Relaxed structures: InAs/Al0.5625Ga0.4375As0.375Sb0.625 on InP(001)

Each layer is strained to the substrate's lattice, and an alloy is one quasirandom cell.

A superlattice of the two layers (Al15As31Ga9In24Sb17), relaxed in r2SCAN:
96
Lattice="8.3226 0 0 0 8.3226 0 0 0 37.0122" pbc="T T T"
In 4.125 4.165 0.811
In 4.157 8.322 0.847
In 8.318 0 0.898
In 0.023 4.165 0.866
As 2.091 0.001 2.436
As 2.09 4.162 2.438
As 6.22 4.163 2.381
As 6.222 8.321 2.433
In 2.083 2.079 4.004
In 6.229 2.096 3.982
In 2.083 6.245 4.004
In 6.229 6.228 3.985
As 4.162 2.084 5.57
As 8.311 2.084 5.554
As 4.162 6.24 5.571
As 8.312 6.24 5.555
In 4.16 0.001 7.136
In 8.316 0.001 7.125
In 4.158 4.162 7.14
In 8.319 4.162 7.129
As 2.074 0.001 8.702
As 6.241 0.001 8.701
As 2.074 4.162 8.702
As 6.242 4.162 8.701
In 2.076 2.084 10.273
In 6.24 2.082 10.268
In 2.077 6.241 10.274
In 6.24 6.242 10.268
As 4.162 2.087 11.838
As 8.316 2.086 11.84
As 4.163 6.238 11.838
As 8.316 6.238 11.841
In 4.162 0.001 13.397
In 8.32 0.001 13.399
In 4.175 4.162 13.417
In 8.304 4.162 13.416
As 2.08 0.001 14.957
As 6.241 0.003 14.967
As 2.077 4.162 14.96
As 6.241 4.161 15.016
In 2.084 2.082 16.52
In 2.083 6.241 16.519
In 6.242 2.057 16.567
In 6.241 6.268 16.56
As 0.024 2.06 18.132
As 4.14 2.065 18.127
As 0.02 6.266 18.127
As 4.143 6.259 18.122
Al 0.015 4.166 19.416
Ga 4.152 4.165 19.437
Al 0.088 8.321 19.505
Al 4.072 8.32 19.489
As 2.09 8.316 20.949
Sb 6.232 0.002 21
Sb 2.089 4.165 21.015
Sb 6.241 4.159 20.992
Al 2.101 1.941 22.446
Ga 2.098 6.362 22.458
Al 6.227 2.082 22.586
Al 6.226 6.24 22.576
Sb 0.049 2.039 24.07
Sb 4.117 2.049 24.138
Sb 0.046 6.283 24.065
Sb 4.117 6.272 24.131
Ga 0.118 4.162 25.565
Al 0.013 0 25.71
Ga 4.038 4.162 25.672
Ga 4.156 8.321 25.755
As 2.056 0 27.093
As 2.031 4.161 27.089
Sb 6.283 4.163 27.072
As 6.281 8.322 27.088
Al 6.359 1.967 28.547
Ga 2.007 2.078 28.456
Ga 2.008 6.244 28.456
Al 6.36 6.356 28.546
As 0.05 2.042 29.961
Sb 4.137 2.045 29.977
As 0.049 6.282 29.959
Sb 4.14 6.278 29.974
Al 0.016 4.164 31.265
Al 0.114 8.321 31.395
Ga 4.159 4.164 31.472
Al 4.014 8.32 31.607
Sb 6.281 0.004 32.944
Sb 6.3 4.159 32.937
Sb 2.033 4.159 32.957
As 2.006 8.313 32.997
Al 2.042 1.975 34.453
Al 6.267 2.08 34.54
Al 6.261 6.243 34.527
Ga 2.035 6.317 34.46
Sb 4.129 2.063 36.034
Sb 4.125 6.262 36.026
Sb 0.02 2.066 36.104
Sb 0.011 6.26 36.097
